Relaxed crystal structures

Ba6Re2ON6 (R-3), relaxed in r2SCAN:
{"group": "R-3", "cell": {"a": 8.131, "c": 17.414}, "sites": [["Ba", "18f", 0.0152, 0.4311, 0.7483], ["Re", "6c", 0, 0, 0.2502], ["O", "3a", 0, 0, 0], ["N", "18f", 0.0058, 0.2253, 0.2486]]}
